Relaxed crystal structures

Ti6BiSb (P-4m2), relaxed in PBE:
{"group": "P-4m2", "cell": {"a": 5.265, "c": 10.534}, "sites": [["Sb", "2g", 0, 0.5, 0.8759], ["Bi", "2g", 0, 0.5, 0.3752], ["Ti", "1a", 0, 0, 0], ["Ti", "1d", 0, 0, 0.5], ["Ti", "2e", 0, 0, 0.2472], ["Ti", "4k", 0.253, 0.5, 0.1209], ["Ti", "4k", 0.2468, 0.5, 0.6302]]}

Ti5NbSb2 (P-4m2), relaxed in PBE:
{"group": "P-4m2", "cell": {"a": 5.232, "c": 5.232}, "sites": [["Nb", "1a", 0, 0, 0], ["Ti", "1d", 0, 0, 0.5], ["Sb", "2g", 0, 0.5, 0.7431], ["Ti", "4k", 0.2502, 0.5, 0.2417]]}

HfTi5Sb2 (P-4m2), relaxed in PBE:
{"group": "P-4m2", "cell": {"a": 5.278, "c": 5.303}, "sites": [["Hf", "1a", 0, 0, 0], ["Ti", "1d", 0, 0, 0.5], ["Sb", "2g", 0, 0.5, 0.7407], ["Ti", "4k", 0.2507, 0.5, 0.2448]]}
